Relaxed surfaces of Sb11Nb40Te4I2Rb2 (Imm2)

Miller indices refer to the conventional cell with roughly a = 5.3 Å, b = 91.5 Å, c = 5.3 Å. A slab's termination, or an adsorbate's site, needn't be the most stable one. Unless it was free, the lattice is the bulk crystal's, which may come from another functional.

A (010) slab (2 I, 40 Nb, 2 Rb, 11 Sb and 4 Te atoms), relaxed in r2SCAN+rVV10 with the first 49 atoms held:
59
Lattice="5.2706 0 0 0 5.2667 0 0 0 58.6432" pbc="T T F"
Te 1.759 2.633 14.584
Te 4.558 0 15.395
Nb 5.124 2.633 16.683
Nb 2.547 1.344 16.966
Nb 2.547 3.922 16.966
Nb 0.038 0 18.111
Nb 1.275 2.633 19.434
Nb 3.957 2.633 19.421
Sb 2.64 0 19.531
Nb 5.265 0 20.797
Nb 2.629 1.315 22.115
Sb 5.266 2.633 22.111
Nb 2.629 3.952 22.115
Nb 5.265 0 23.42
Nb 1.313 2.633 24.739
Nb 3.951 2.633 24.745
Sb 2.631 0 24.75
Nb 5.265 0 26.061
Nb 2.635 1.318 27.375
Sb 5.27 2.633 27.376
Nb 2.635 3.949 27.375
Nb 5.27 0 28.692
Sb 2.635 0 30.007
Nb 1.318 2.633 30.008
Nb 3.95 2.633 30.007
Nb 5.27 0 31.323
Nb 2.634 1.317 32.638
Sb 5.269 2.633 32.638
Nb 2.634 3.949 32.638
Nb 5.27 0 33.954
Sb 2.635 0 35.27
Nb 1.318 2.633 35.269
Nb 3.95 2.633 35.27
Nb 5.27 0 36.585
Nb 2.635 1.318 37.902
Sb 5.27 2.633 37.9
Nb 2.635 3.949 37.902
Nb 5.265 0 39.216
Sb 2.631 0 40.527
Nb 1.313 2.633 40.538
Nb 3.951 2.633 40.532
Nb 5.265 0 41.857
Nb 2.629 1.315 43.162
Sb 5.266 2.633 43.166
Nb 2.629 3.952 43.162
Nb 5.265 0 44.48
Sb 2.64 0 45.746
Nb 1.275 2.633 45.843
Nb 3.957 2.633 45.856
I 1.798 0 7.926
Rb 4.434 2.633 7.944
I 4.437 2.633 11.529
Rb 1.805 0 11.551
Nb 0.036 0 47.164
Nb 2.546 1.344 48.311
Nb 2.546 3.923 48.311
Nb 5.134 2.633 48.603
Te 4.559 0 49.873
Te 1.774 2.633 50.702

A (101) slab (6 I, 120 Nb, 6 Rb, 33 Sb and 12 Te atoms), relaxed in r2SCAN+rVV10 with the first 59 atoms held:
177
Lattice="7.4511 0 0 -3.7255 45.6966 0 0 0 26.7291" pbc="T T F"
Rb -1.285 21.008 11.678
I 2.443 21.091 11.676
I -1.282 24.606 11.676
Rb 2.44 24.688 11.678
Nb 1.965 15.955 12.153
Nb -1.76 29.741 12.153
Sb 1.862 0 12.256
Sb 5.587 2.631 12.256
Sb 1.862 5.262 12.256
Sb 5.59 7.888 12.254
Sb 1.865 10.528 12.253
Sb 5.583 13.108 12.26
Sb 1.858 32.589 12.26
Sb -1.861 35.169 12.253
Sb 1.864 37.808 12.254
Sb -1.864 40.435 12.256
Sb 1.862 43.065 12.256
Nb -0.851 15.673 13.145
Nb 2.874 30.024 13.145
Nb 6.519 0 13.188
Nb 0.929 2.631 13.188
Nb 6.519 5.264 13.189
Nb 0.932 7.899 13.185
Nb 6.521 10.524 13.183
Nb 0.96 13.204 13.158
Nb 4.685 32.492 13.158
Nb 2.795 35.173 13.183
Nb -2.793 37.797 13.185
Nb 2.793 40.433 13.189
Nb -2.796 43.066 13.188
Te 0.617 18.055 13.5
Te 4.342 27.642 13.5
Te 4.227 17.243 13.616
Te 0.501 28.453 13.616
Nb 3.724 1.316 14.119
Nb 3.723 3.946 14.119
Nb 3.727 6.577 14.116
Nb 3.727 9.219 14.115
Nb 3.726 11.842 14.116
Nb 3.696 14.528 14.147
Nb -0.03 31.169 14.147
Nb 0.001 33.855 14.116
Nb 0.001 36.478 14.115
Nb 0.001 39.119 14.116
Nb -0.002 41.75 14.119
Nb -0.002 44.381 14.119
Nb 0.928 0 15.049
Nb 6.518 2.632 15.049
Nb 0.927 5.264 15.05
Nb 6.518 7.893 15.049
Nb 0.934 10.524 15.048
Nb 0.971 15.673 14.969
Nb 4.697 30.024 14.969
Nb -2.792 35.173 15.048
Nb 2.792 37.803 15.049
Nb -2.798 40.433 15.05
Nb 2.793 43.065 15.049
Nb -0.938 13.217 15.054
Nb 2.788 32.479 15.054
I -0.929 21.026 8.02
I 2.796 24.67 8.02
Rb 2.758 21.105 8.14
Rb -0.967 24.592 8.14
Sb 5.53 0 8.607
Sb 1.92 2.611 8.605
Sb 5.528 5.224 8.604
Sb 1.924 7.819 8.597
Sb 5.506 10.473 8.6
Sb 1.846 12.965 8.575
Sb -1.88 32.731 8.575
Sb 1.78 35.224 8.6
Sb -1.801 37.877 8.597
Sb 1.802 40.472 8.604
Sb -1.805 43.085 8.605
Nb 6.105 15.507 8.702
Nb 2.379 30.189 8.702
Te 4.5 17.685 9.132
Te 0.775 28.012 9.132
Nb 2.663 0 9.439
Nb 4.789 2.613 9.438
Nb 2.663 5.223 9.442
Nb 4.796 7.847 9.427
Nb 2.656 10.408 9.436
Nb 4.8 13.182 9.421
Nb 2.879 15.426 9.365
Nb -0.847 30.27 9.365
Nb 1.075 32.514 9.421
Nb -1.069 35.288 9.436
Nb 1.07 37.85 9.427
Nb -1.062 40.473 9.442
Nb 1.063 43.084 9.438
Te 0.743 17.127 9.734
Te 4.468 28.57 9.734
Nb -0.003 1.312 10.446
Nb 0.004 3.941 10.45
Nb -0.013 6.556 10.443
Nb 0.006 9.188 10.443
Nb -0.028 11.763 10.445
Nb 3.698 33.934 10.445
Nb 3.731 36.508 10.443
Nb 3.712 39.141 10.443
Nb 3.73 41.756 10.45
Nb 3.723 44.385 10.446
Nb 0.048 14.481 10.637
Nb 3.773 31.215 10.637
Nb 4.702 15.661 11.166
Nb 0.977 30.035 11.166
Nb 4.584 0 11.335
Nb 2.865 2.631 11.335
Nb 4.584 5.262 11.334
Nb 2.864 7.893 11.333
Nb 4.581 10.479 11.335
Nb 2.863 13.165 11.328
Nb -0.863 32.531 11.328
Nb 0.856 35.218 11.335
Nb -0.861 37.804 11.333
Nb 0.858 40.435 11.334
Nb -0.861 43.065 11.335
Rb 2.283 21.065 15.3
Rb -1.442 24.632 15.3
I -1.478 21.017 15.358
I 2.248 24.68 15.358
Sb 5.568 0 15.919
Sb 1.879 2.63 15.918
Sb 5.57 5.253 15.915
Sb 1.877 7.87 15.908
Sb 5.587 10.453 15.881
Sb 1.833 13.054 15.891
Sb -1.892 32.643 15.891
Sb 1.861 35.243 15.881
Sb -1.849 37.826 15.908
Sb 1.845 40.443 15.915
Sb -1.846 43.066 15.918
Nb 5.541 15.756 16.183
Nb 1.815 29.941 16.183
Nb 4.575 12.952 16.895
Nb 0.85 32.744 16.895
Nb 2.843 0 17.111
Nb 4.601 2.628 17.112
Nb 2.85 5.253 17.113
Nb 4.601 7.861 17.106
Nb 2.85 10.433 17.098
Nb -0.875 35.264 17.098
Nb 0.875 37.835 17.106
Nb -0.875 40.444 17.113
Nb 0.875 43.068 17.112
Nb 2.816 15.35 17.222
Nb -0.909 30.346 17.222
Te 0.53 17.155 17.349
Te 4.256 28.542 17.349
Nb -0.007 1.321 17.711
Nb 0.014 3.957 17.713
Nb -0.023 6.59 17.715
Nb 0.033 9.226 17.718
Nb -0.105 11.817 17.713
Nb -0.079 14.444 17.68
Nb 3.646 31.252 17.68
Nb 3.621 33.88 17.713
Nb 3.759 36.47 17.718
Nb 3.702 39.107 17.715
Nb 3.739 41.74 17.713
Nb 3.718 44.375 17.711
Te 4.392 17.231 18.444
Te 0.667 28.466 18.444
Nb 4.857 0 18.629
Nb 2.581 2.57 18.628
Nb 4.888 5.149 18.627
Nb 2.563 7.748 18.618
Nb 4.919 10.352 18.611
Nb 2.526 12.876 18.619
Nb -1.199 32.82 18.619
Nb 1.193 35.345 18.611
Nb -1.162 37.949 18.618
Nb 1.162 40.547 18.627
Nb -1.145 43.127 18.628
Nb 4.961 14.528 18.877
Nb 1.235 31.168 18.877

A (101) slab (6 I, 120 Nb, 6 Rb, 33 Sb and 12 Te atoms), relaxed in r2SCAN+rVV10 with the first 76 atoms held:
177
Lattice="7.4511 0 0 -3.7255 45.6966 0 0 0 26.6022" pbc="T T F"
Rb -1.285 21.008 11.201
I 2.443 21.091 11.198
I -1.282 24.606 11.198
Rb 2.44 24.688 11.201
Nb 1.965 15.955 11.676
Nb -1.76 29.741 11.676
Sb 1.862 0 11.778
Sb 5.587 2.631 11.779
Sb 1.862 5.262 11.779
Sb 5.59 7.888 11.777
Sb 1.865 10.528 11.776
Sb 5.583 13.108 11.783
Sb 1.858 32.589 11.783
Sb -1.861 35.169 11.776
Sb 1.864 37.808 11.777
Sb -1.864 40.435 11.779
Sb 1.862 43.065 11.779
Nb 6.519 0 12.71
Nb 0.929 2.631 12.711
Nb 6.519 5.264 12.711
Nb 0.932 7.899 12.708
Nb 6.521 10.524 12.705
Nb 0.96 13.204 12.68
Nb -0.851 15.673 12.668
Nb 2.874 30.024 12.668
Nb 4.685 32.492 12.68
Nb 2.795 35.173 12.705
Nb -2.793 37.797 12.708
Nb 2.793 40.433 12.711
Nb -2.796 43.066 12.711
Te 0.617 18.055 13.023
Te 4.342 27.642 13.023
Te 4.227 17.243 13.139
Te 0.501 28.453 13.139
Nb 3.724 1.316 13.641
Nb 3.723 3.946 13.642
Nb 3.727 6.577 13.638
Nb 3.727 9.219 13.638
Nb 3.726 11.842 13.639
Nb 0.001 33.855 13.639
Nb 0.001 36.478 13.638
Nb 0.001 39.119 13.638
Nb -0.002 41.75 13.642
Nb -0.002 44.381 13.641
Nb 3.696 14.528 13.669
Nb -0.03 31.169 13.669
Nb 0.971 15.673 14.492
Nb 4.697 30.024 14.492
Nb 0.928 0 14.572
Nb 6.518 2.632 14.572
Nb 0.927 5.264 14.573
Nb 6.518 7.893 14.572
Nb 0.934 10.524 14.57
Nb -0.938 13.217 14.576
Nb 2.788 32.479 14.576
Nb -2.792 35.173 14.57
Nb 2.792 37.803 14.572
Nb -2.798 40.433 14.573
Nb 2.793 43.065 14.572
Rb 2.437 21.008 14.927
I -1.285 21.091 14.924
I 2.44 24.606 14.924
Rb -1.288 24.688 14.927
Nb 5.688 15.955 15.401
Nb 1.963 29.741 15.401
Sb 5.585 0 15.504
Sb 1.859 2.631 15.504
Sb 5.585 5.262 15.504
Sb 1.861 7.888 15.502
Sb 5.588 10.528 15.502
Sb 1.855 13.108 15.508
Sb -1.87 32.589 15.508
Sb 1.862 35.169 15.502
Sb -1.864 37.808 15.502
Sb 1.859 40.435 15.504
Sb -1.866 43.065 15.504
Sb 5.53 0 8.13
Sb 1.921 2.611 8.129
Sb 5.528 5.223 8.128
Sb 1.927 7.822 8.122
Sb 5.509 10.465 8.124
Sb 1.848 12.975 8.102
Sb -1.877 32.721 8.102
Sb 1.784 35.231 8.124
Sb -1.798 37.875 8.122
Sb 1.802 40.473 8.128
Sb -1.805 43.085 8.129
Nb 6.077 15.513 8.256
Nb 2.351 30.183 8.256
Te 4.487 17.718 8.675
Te 0.762 27.979 8.675
Nb 4.799 13.167 8.939
Nb 2.878 15.444 8.888
Nb -0.848 30.253 8.888
Nb 1.073 32.53 8.939
Nb 2.662 0 8.962
Nb 4.789 2.613 8.962
Nb 2.662 5.224 8.966
Nb 4.797 7.844 8.951
Nb 2.659 10.413 8.961
Nb -1.067 35.284 8.961
Nb 1.072 37.852 8.951
Nb -1.063 40.472 8.966
Nb 1.064 43.084 8.962
Te 0.743 17.136 9.26
Te 4.468 28.561 9.26
Nb -0.003 1.311 9.969
Nb 0.005 3.941 9.973
Nb -0.014 6.556 9.965
Nb 0.007 9.189 9.968
Nb -0.023 11.765 9.968
Nb 3.702 33.932 9.968
Nb 3.732 36.508 9.968
Nb 3.712 39.141 9.965
Nb 3.731 41.756 9.973
Nb 3.723 44.385 9.969
Nb 0.068 14.482 10.16
Nb 3.793 31.215 10.16
Nb 4.712 15.667 10.673
Nb 0.987 30.03 10.673
Nb 2.866 13.162 10.847
Nb -0.86 32.535 10.847
Nb 4.584 0 10.859
Nb 2.866 2.631 10.858
Nb 4.583 5.261 10.858
Nb 2.865 7.895 10.857
Nb 4.584 10.481 10.861
Nb 0.858 35.215 10.861
Nb -0.861 37.802 10.857
Nb 0.858 40.436 10.858
Nb -0.86 43.065 10.858
Nb 4.599 13.066 16.484
Nb 0.873 32.631 16.484
Nb 2.849 10.485 16.649
Nb 2.924 15.476 16.632
Nb -0.802 30.221 16.632
Nb -0.876 35.211 16.649
Nb 2.838 0 16.662
Nb 4.604 2.629 16.662
Nb 2.844 5.257 16.66
Nb 4.605 7.881 16.654
Nb 0.879 37.816 16.654
Nb -0.882 40.439 16.66
Nb 0.879 43.068 16.662
Te 0.609 17.192 16.907
Te 4.334 28.504 16.907
Nb -0.053 14.518 17.165
Nb 3.673 31.178 17.165
Nb -0.007 1.322 17.274
Nb 0.011 3.962 17.276
Nb -0.022 6.601 17.276
Nb 0.03 9.25 17.279
Nb -0.072 11.867 17.272
Nb 3.653 33.83 17.272
Nb 3.755 36.446 17.279
Nb 3.703 39.096 17.276
Nb 3.737 41.735 17.276
Nb 3.718 44.375 17.274
Te 4.437 17.604 17.496
Te 0.712 28.092 17.496
Nb 4.845 0 18.189
Nb 2.592 2.582 18.19
Nb 4.863 5.165 18.191
Nb 2.58 7.748 18.187
Nb 4.898 10.334 18.19
Nb 2.574 12.892 18.177
Nb 4.985 14.963 18.21
Nb 1.26 30.734 18.21
Nb -1.152 32.805 18.177
Nb 1.172 35.363 18.19
Nb -1.145 37.949 18.187
Nb 1.137 40.532 18.191
Nb -1.134 43.115 18.19
Rb -1.355 21.079 18.456
Rb 2.37 24.618 18.456
I 2.346 21.022 18.578
I -1.379 24.675 18.578

A (121) slab (6 I, 120 Nb, 6 Rb, 33 Sb and 12 Te atoms), relaxed in r2SCAN+rVV10 with the first 67 atoms held:
177
Lattice="7.4511 0 0 0.0028 45.8482 0 0 0 27.138" pbc="T T F"
Nb 6.518 7.489 11.55
Te 4.342 27.298 11.61
Sb 1.862 42.772 11.624
Nb 4.685 32.16 11.663
Nb 0.934 10.111 11.762
Te 0.501 28.098 11.792
Sb 5.588 45.394 11.837
Nb 2.795 34.83 11.906
Nb 6.514 12.795 11.986
Sb 1.859 2.168 12.051
Nb 0.971 15.249 12.102
Nb 4.658 37.446 12.122
Sb 5.585 4.79 12.265
Nb 2.793 40.072 12.339
Sb 1.861 7.408 12.476
Nb 7.421 30.761 12.541
Nb 4.655 42.697 12.553
Sb 5.588 10.039 12.69
Nb 7.452 33.441 12.729
Nb 2.794 45.318 12.766
Sb 1.855 12.61 12.907
Nb 7.452 36.055 12.942
Nb 4.652 2.092 12.98
Nb 5.688 15.457 13.031
Rb 2.437 20.532 12.969
I 6.166 20.614 12.973
Nb 2.79 4.716 13.195
Nb 7.452 38.688 13.157
I 2.44 24.117 13.258
Rb 6.163 24.2 13.268
Nb 4.697 29.553 13.268
Nb 4.655 7.344 13.405
Nb 7.449 41.309 13.373
Nb 2.793 9.96 13.616
Nb 2.788 31.993 13.552
Nb 7.449 43.931 13.587
Nb 7.446 0.706 13.801
Nb 4.682 12.633 13.809
Nb 4.659 34.678 13.765
Nb 7.446 3.328 14.015
Nb 2.871 15.095 13.997
Nb 2.792 37.3 13.98
Nb 7.449 5.95 14.225
Nb 1.963 29.197 14.151
Nb 4.653 39.921 14.194
Nb 7.45 8.583 14.44
Nb 2.793 42.544 14.407
Te 4.34 17.44 14.545
Sb 5.581 32.027 14.49
Te 0.498 16.622 14.594
Nb 4.654 45.167 14.622
Nb 7.449 11.197 14.653
Sb 1.862 34.599 14.692
Nb 2.79 1.942 14.835
Nb 7.418 13.872 14.902
Sb 5.587 37.229 14.908
Nb 4.65 4.565 15.05
Sb 1.859 39.847 15.123
Nb 6.597 29.398 15.163
Nb 2.789 7.186 15.263
Te 0.614 26.995 15.324
Sb 5.585 42.469 15.337
Nb 0.957 31.857 15.376
Nb 4.656 9.808 15.475
Te 4.224 27.795 15.505
Nb 6.518 34.527 15.619
Sb 1.86 45.091 15.55
Nb 1.248 32.749 8.203
Sb 1.812 45.577 8.167
Sb 5.671 2.34 8.424
Nb 6.24 35.382 8.368
Nb 2.919 13.054 8.482
Te 3.182 28.631 8.479
Sb 1.785 5.007 8.633
Nb 4.471 15.218 8.623
Nb 1.156 37.886 8.568
Sb 5.627 7.607 8.804
Nb 6.337 40.448 8.767
Nb 3.608 31.269 8.906
Nb 1.148 42.88 8.906
Sb 1.809 10.259 8.977
Nb 6.413 45.456 9.085
Nb 1.082 2.303 9.24
Sb 5.695 12.737 9.195
Nb 3.767 33.786 9.191
Nb 2.002 15.478 9.298
I 2.803 20.907 9.294
Nb 3.706 36.345 9.368
Nb 6.368 4.934 9.453
Rb 6.482 21.054 9.462
Nb 0.907 30.066 9.537
I 6.496 24.61 9.567
Nb 3.757 38.967 9.587
Nb 1.04 7.578 9.668
Rb 2.717 24.478 9.677
Nb 6.562 32.44 9.778
Nb 3.739 41.559 9.763
Nb 6.398 10.112 9.909
Nb 0.873 34.993 9.869
Nb 3.707 44.194 9.942
Nb 3.708 0.967 10.124
Nb 6.582 37.607 10.088
Nb 1.054 12.855 10.157
Nb 3.74 3.595 10.344
Nb 6.488 15.308 10.321
Nb 0.879 40.209 10.29
Te 0.514 17.63 10.359
Nb 5.64 29.651 10.408
Nb 6.578 42.868 10.527
Nb 3.697 6.212 10.557
Nb 3.745 8.831 10.771
Te 4.144 16.899 10.856
Sb 1.838 32.36 10.902
Nb 0.864 45.49 10.904
Nb 3.729 11.444 10.962
Nb 6.592 2.231 11.139
Sb 5.617 34.923 11.071
Nb 3.738 14.124 11.25
Nb 0.848 4.855 11.349
Sb 1.843 37.525 11.263
Nb 2.85 29.696 11.37
Sb 5.615 40.15 11.472
Sb 5.613 1.873 15.702
Nb 2.755 12.431 15.676
Nb 0.845 37.156 15.827
Sb 1.844 4.493 15.899
Nb 4.721 14.954 15.869
Nb 6.59 39.791 16.033
Sb 5.597 7.084 16.09
Sb 1.844 9.698 16.28
Nb 0.861 42.375 16.275
Nb 3.526 30.396 16.35
Nb 3.683 33.172 16.432
Sb 5.56 12.28 16.638
Rb 6.125 20.226 16.613
I 2.368 20.304 16.59
Nb 3.712 35.815 16.616
Nb 6.575 45.012 16.654
Rb 2.347 23.839 16.835
Nb 3.745 38.433 16.83
Nb 0.875 1.831 16.884
Nb 1.88 15.083 16.875
I 6.03 23.878 16.938
Nb 0.952 29.329 17.05
Nb 6.581 4.433 17.095
Nb 3.713 41.049 17.051
Nb 6.42 31.728 17.223
Nb 3.705 43.665 17.233
Nb 0.882 6.986 17.286
Nb 3.744 0.447 17.4
Nb 6.607 9.475 17.42
Nb 1.025 34.6 17.459
Nb 3.74 3.039 17.587
Nb 0.853 12.098 17.603
Nb 5.691 29.118 17.663
Nb 6.359 37.037 17.732
Nb 3.734 5.617 17.79
Nb 6.671 14.577 17.847
Nb 1.075 39.751 17.931
Nb 3.697 8.221 17.987
Nb 6.413 42.391 18.09
Nb 3.662 10.723 18.216
Sb 1.619 31.984 18.226
Nb 3.252 13.367 18.314
Nb 1.145 44.989 18.267
Nb 6.327 1.585 18.405
Te 0.44 16.903 18.397
Sb 5.59 34.324 18.408
Te 4.183 15.985 18.509
Nb 1.175 4.199 18.602
Sb 1.796 37.083 18.567
Nb 4.333 31.637 18.713
Sb 5.674 39.653 18.745
Nb 6.268 6.859 18.794
Nb 1.213 9.541 18.979
Te 3.19 28.958 18.952
Sb 1.811 42.304 19.018

A (121) slab (6 I, 120 Nb, 6 Rb, 33 Sb and 12 Te atoms), relaxed in r2SCAN+rVV10 with the first 64 atoms held:
177
Lattice="7.4511 0 0 0.0028 45.8482 0 0 0 26.9655" pbc="T T F"
Nb 0.971 15.249 11.425
Nb 4.658 37.446 11.445
Sb 5.585 4.79 11.589
Nb 2.793 40.072 11.663
Sb 1.861 7.408 11.8
Nb 7.421 30.761 11.865
Nb 4.655 42.697 11.877
Sb 5.588 10.039 12.014
Nb 7.452 33.441 12.053
Nb 2.794 45.318 12.09
Sb 1.855 12.61 12.231
Nb 4.652 2.092 12.304
Rb 2.437 20.532 12.293
I 6.166 20.614 12.297
Nb 7.452 36.055 12.265
Nb 5.688 15.457 12.355
Nb 2.79 4.716 12.519
Nb 7.452 38.688 12.48
I 2.44 24.117 12.582
Rb 6.163 24.2 12.592
Nb 4.697 29.553 12.592
Nb 4.655 7.344 12.729
Nb 7.449 41.309 12.697
Nb 2.793 9.96 12.94
Nb 2.788 31.993 12.876
Nb 7.449 43.931 12.911
Nb 7.446 0.706 13.125
Nb 4.682 12.633 13.133
Nb 4.659 34.678 13.088
Nb 7.446 3.328 13.339
Nb 2.871 15.095 13.321
Nb 2.792 37.3 13.304
Nb 7.449 5.95 13.549
Nb 1.963 29.197 13.475
Nb 4.653 39.921 13.518
Nb 2.793 42.544 13.731
Nb 7.45 8.583 13.764
Sb 5.581 32.027 13.814
Te 0.498 16.622 13.918
Te 4.34 17.44 13.869
Nb 4.654 45.167 13.945
Nb 7.449 11.197 13.977
Sb 1.862 34.599 14.016
Nb 2.79 1.942 14.159
Nb 7.418 13.872 14.226
Sb 5.587 37.229 14.231
Nb 4.65 4.565 14.374
Sb 1.859 39.847 14.447
Nb 6.597 29.398 14.487
Nb 2.789 7.186 14.587
Te 0.614 26.995 14.648
Nb 0.957 31.857 14.7
Sb 5.585 42.469 14.661
Nb 4.656 9.808 14.799
Te 4.224 27.795 14.829
Nb 6.518 34.527 14.943
Sb 1.86 45.091 14.874
Nb 2.785 12.492 15.024
Sb 5.582 1.866 15.088
Nb 4.694 14.946 15.139
Nb 0.93 37.143 15.159
Sb 1.856 4.488 15.302
Nb 6.516 39.769 15.376
Sb 5.584 7.106 15.513
Sb 5.64 7.524 8.112
Nb 6.206 40.376 8.148
Nb 1.188 43.077 8.345
Sb 1.748 10.189 8.384
Nb 3.947 31.173 8.442
Nb 6.278 45.721 8.535
Sb 5.585 12.713 8.561
I 2.808 20.809 8.631
Nb 3.793 33.688 8.553
Nb 1.11 2.438 8.729
Rb 6.495 20.904 8.781
Nb 3.779 36.332 8.797
Nb 6.303 4.854 8.871
Nb 2.35 15.282 8.886
I 6.521 24.494 8.884
Nb 0.834 30.148 8.881
Nb 3.781 39.075 8.937
Nb 1.045 7.444 9.039
Rb 2.749 24.33 9.051
Nb 6.577 32.243 9.13
Nb 3.713 41.603 9.138
Nb 6.355 10.064 9.196
Nb 1.097 35.057 9.341
Nb 3.724 44.22 9.345
Nb 1.102 12.886 9.416
Nb 3.694 0.975 9.545
Nb 6.499 37.829 9.51
Nb 6.632 15.108 9.557
Te 0.775 17.414 9.555
Nb 3.7 3.577 9.736
Nb 0.829 40.382 9.725
Nb 5.731 29.625 9.78
Nb 6.563 42.862 9.838
Nb 3.733 6.202 9.903
Te 4.485 16.793 10.008
Nb 0.868 45.44 10.043
Nb 3.732 8.819 10.086
Sb 1.835 32.402 10.14
Nb 6.57 2.203 10.261
Nb 3.677 11.398 10.304
Sb 5.745 34.946 10.258
Nb 0.87 4.868 10.493
Sb 1.801 37.59 10.485
Nb 3.752 14.109 10.715
Te 4.299 27.396 10.715
Nb 2.836 29.788 10.69
Nb 6.585 7.507 10.862
Te 0.52 28.137 10.891
Sb 5.59 40.182 10.861
Nb 4.724 32.24 11.025
Sb 1.849 42.789 11.044
Nb 0.849 10.057 11.106
Nb 2.841 34.883 11.208
Sb 5.601 45.383 11.232
Nb 6.59 12.733 11.313
Sb 1.83 2.158 11.435
Nb 3.605 30.448 15.545
Sb 1.851 9.673 15.632
Nb 0.851 42.413 15.579
Nb 3.788 33.174 15.738
Sb 5.556 12.271 15.846
Nb 6.588 45.029 15.788
Rb 6.056 20.254 15.908
Nb 0.846 1.801 16.001
I 2.288 20.232 15.961
Nb 3.731 35.773 15.98
Nb 6.581 4.384 16.237
Rb 2.363 23.846 16.222
I 6.047 23.845 16.193
Nb 3.717 38.404 16.206
Nb 1.818 14.948 16.35
Nb 0.904 29.313 16.365
Nb 3.703 41.036 16.373
Nb 0.874 6.996 16.614
Nb 6.474 31.696 16.565
Nb 3.721 43.651 16.581
Nb 1.01 34.478 16.735
Nb 3.703 0.425 16.793
Nb 6.566 9.611 16.823
Nb 0.851 12.107 16.827
Nb 6.449 37.029 16.948
Nb 3.729 3.057 17.016
Nb 3.734 5.671 17.194
Nb 1.02 39.679 17.219
Nb 5.099 28.875 17.309
Nb 3.728 8.321 17.377
Nb 6.547 14.458 17.354
Sb 1.901 31.941 17.46
Nb 6.381 42.262 17.469
Nb 3.603 10.897 17.561
Te 4.259 16.239 17.633
Nb 3.645 13.516 17.736
Nb 1.068 44.906 17.682
Sb 5.735 34.324 17.799
Nb 6.357 1.696 17.901
Sb 1.746 36.998 17.988
Nb 1.032 4.383 18.053
Nb 6.312 6.956 18.232
Sb 5.602 39.588 18.182
Nb 4.591 31.48 18.334
Sb 1.792 42.21 18.305
Nb 1.137 9.392 18.359
Nb 2.813 29.499 18.407
Nb 3.023 34.428 18.444
Sb 5.65 44.838 18.498
Nb 6.257 11.877 18.556
Nb 4.479 36.848 18.585
Sb 1.767 1.649 18.712
Te 0.669 16.237 18.722
Te 3.768 26.997 18.779
Nb 1.231 13.507 18.94
Sb 5.627 4.269 18.969
Te 7.038 29.951 18.973

A (110) slab (4 I, 80 Nb, 4 Rb, 22 Sb and 8 Te atoms), relaxed in r2SCAN+rVV10 with the first 53 atoms held:
118
Lattice="5.2706 0 0 2.6353 45.7724 0 0 0 27.894" pbc="T T F"
Te 4.558 17.518 11.776
Nb 5.27 40.745 11.755
Nb 5.309 14.807 11.932
Sb 2.64 13.389 12.014
Nb 5.265 12.125 12.086
Nb 5.264 35.494 12.06
Nb 5.265 9.507 12.237
Sb 2.631 8.178 12.314
Nb 5.182 30.351 12.327
Nb 5.265 6.869 12.389
Nb 5.27 4.243 12.541
Sb 2.635 2.93 12.616
Nb 5.27 1.617 12.692
Nb 2.634 44.762 12.843
Sb 5.27 43.449 12.919
Nb 2.634 42.136 12.995
Nb 2.63 39.509 13.146
Nb 2.547 16.027 13.208
Sb 5.267 38.2 13.221
Nb 2.629 36.872 13.298
Nb 2.63 34.254 13.449
Nb 2.629 10.885 13.475
Sb 5.276 32.989 13.522
Nb 2.674 31.572 13.603
Nb 2.635 5.634 13.78
Te 1.923 28.861 13.76
Rb 4.452 25.102 13.976
Nb 2.634 0.379 14.083
I 4.448 21.511 14.183
Te 1.759 18.479 14.358
Nb 5.27 40.896 14.386
Nb 5.124 16.383 14.479
Nb 1.275 13.637 14.637
Nb 3.957 13.65 14.636
Nb 5.264 35.645 14.686
Sb 5.266 10.965 14.791
Nb 1.313 8.341 14.942
Nb 3.951 8.335 14.943
Nb 5.182 30.506 15.011
Sb 5.27 5.708 15.094
Nb 1.318 3.081 15.245
Nb 3.95 3.082 15.245
Sb 5.269 0.455 15.397
Nb 3.953 43.601 15.548
Nb 6.586 43.6 15.548
Sb 2.635 40.974 15.699
Nb 2.547 16.175 15.782
Nb 3.949 38.341 15.851
Nb 6.586 38.347 15.851
Sb 2.63 35.717 16.002
Nb 2.629 11.037 16.107
Nb 3.91 33.044 16.156
Nb 6.592 33.032 16.157
Nb 2.968 15.085 8.01
Te 1.868 17.605 8.239
Nb 5.24 15.745 9.242
Sb 5.284 10.55 9.405
Nb 1.309 13.227 9.498
Nb 4.015 13.175 9.591
Sb 5.265 5.368 9.73
Nb 5.593 30.782 9.803
Nb 1.349 7.996 9.858
Nb 3.921 7.99 9.859
Sb 5.278 0.135 10.034
Nb 1.355 2.774 10.155
Nb 3.911 2.768 10.154
Sb 2.635 40.67 10.325
Nb 2.584 15.832 10.425
Te 4.553 28.313 10.376
Nb 3.975 43.301 10.474
Nb 6.564 43.302 10.474
Sb 2.653 35.472 10.615
Nb 2.631 10.662 10.721
Nb 3.957 38.075 10.793
Nb 6.584 38.079 10.795
Nb 2.628 5.455 10.991
Nb 3.932 32.804 11.023
Nb 2.578 30.235 11.106
Nb 6.646 32.87 11.101
Nb 2.644 0.216 11.296
I 1.816 25.117 11.546
Rb 1.813 21.618 11.843
Nb 2.661 5.791 16.444
Nb 2.439 30.251 16.365
I 1.802 25.073 16.505
Te 4.407 28.224 16.486
Nb 2.602 0.533 16.754
Nb 5.362 15.09 16.869
Rb 1.816 21.369 16.905
Te 4.575 17.677 17.124
Nb 5.289 41.046 17.061
Nb 5.28 12.39 17.258
Nb 5.266 35.782 17.334
Nb 5.259 9.887 17.426
Sb 2.665 13.759 17.374
Nb 5.249 7.14 17.567
Sb 2.618 8.507 17.641
Nb 5.239 4.594 17.718
Nb 5.105 30.661 17.672
Nb 5.291 1.884 17.862
Sb 2.629 3.242 17.958
Nb 2.657 45.092 18.01
Nb 2.603 42.381 18.181
Nb 2.614 39.834 18.322
Sb 5.264 43.751 18.263
Nb 2.686 31.863 18.542
Nb 2.624 37.089 18.494
Nb 2.671 11.22 18.578
Nb 2.627 34.588 18.626
Sb 5.254 38.484 18.551
Nb 3.009 5.942 18.911
Rb 4.439 25.137 18.853
Sb 5.275 33.241 18.905
Nb 2.183 0.674 19.221
I 4.45 21.716 19.225
Te 1.898 29.328 19.156
Nb 5.649 41.179 19.528
Nb 5.307 35.896 19.807
